Relaxed surfaces of Sc2Te3 (C2/m)

Miller indices refer to the conventional cell with roughly a = 7.2 Å, b = 12.4 Å, c = 7.2 Å, beta = 109.5°. A slab's termination, or an adsorbate's site, needn't be the most stable one. Unless it was free, the lattice is the bulk crystal's, which may come from another functional.

A (010) slab (8 Sc and 12 Te atoms), relaxed in r2SCAN:
20
Lattice="7.1734 0 0 -2.4079 6.7994 0 0 0 25.2176" pbc="T T F"
Te 1.032 1.806 7.345
Te 3.733 4.993 7.345
Sc -1.204 3.4 7.887
Sc 0 0 9.372
Sc 2.383 3.4 9.392
Te 4.735 1.617 9.621
Te 0.031 5.182 9.621
Te 1.18 1.721 11.506
Te 3.586 5.079 11.506
Sc -1.204 3.4 11.685
Sc 2.383 3.4 13.533
Te 4.767 1.721 13.711
Te -0.001 5.079 13.711
Te 1.148 1.617 15.597
Te 3.617 5.182 15.597
Sc 3.587 0 15.846
Sc -1.204 3.4 15.826
Sc 2.383 3.4 17.33
Te 4.619 1.806 17.873
Te 0.146 4.993 17.873

A (010) slab with CO added as an adsorbate (1 C, 1 O, 8 Sc and 12 Te atoms), relaxed in r2SCAN with the first 13 atoms held:
22
Lattice="7.1734 0 0 -2.4079 6.7994 0 0 0 25.2176" pbc="T T F"
Te 1.032 1.806 6.095
Te 3.733 4.993 6.095
Sc -1.204 3.4 6.637
Sc 0 0 8.122
Sc 2.383 3.4 8.142
Te 4.735 1.617 8.371
Te 0.031 5.182 8.371
Te 1.18 1.721 10.256
Te 3.586 5.079 10.256
Sc -1.204 3.4 10.435
Sc 2.383 3.4 12.283
Te 4.767 1.721 12.461
Te -0.001 5.079 12.461
Te 3.625 5.196 14.35
Te 1.15 1.622 14.37
Sc 3.572 0.024 14.587
Sc -1.181 3.392 14.566
Sc 2.412 3.446 16.114
Te 4.656 1.788 16.612
Te 0.113 5.022 16.61
C 3.205 4.559 18.054
O 3.604 5.13 18.94

A (010) slab with CO added as an adsorbate (1 C, 1 O, 8 Sc and 12 Te atoms), relaxed in r2SCAN with the first 13 atoms held:
22
Lattice="7.1734 0 0 -2.4079 6.7994 0 0 0 25.2176" pbc="T T F"
Te 1.032 1.806 6.095
Te 3.733 4.993 6.095
Sc -1.204 3.4 6.637
Sc 0 0 8.122
Sc 2.383 3.4 8.142
Te 4.735 1.617 8.371
Te 0.031 5.182 8.371
Te 1.18 1.721 10.256
Te 3.586 5.079 10.256
Sc -1.204 3.4 10.435
Sc 2.383 3.4 12.283
Te 4.767 1.721 12.461
Te -0.001 5.079 12.461
Te 3.623 5.191 14.331
Te 1.183 1.668 14.42
Sc 3.579 0.023 14.584
Sc -1.182 3.396 14.563
Sc 2.443 3.487 16.164
Te 4.655 1.778 16.602
Te 0.106 5.017 16.6
O 3.366 4.775 18.071
C 3.908 5.536 18.713
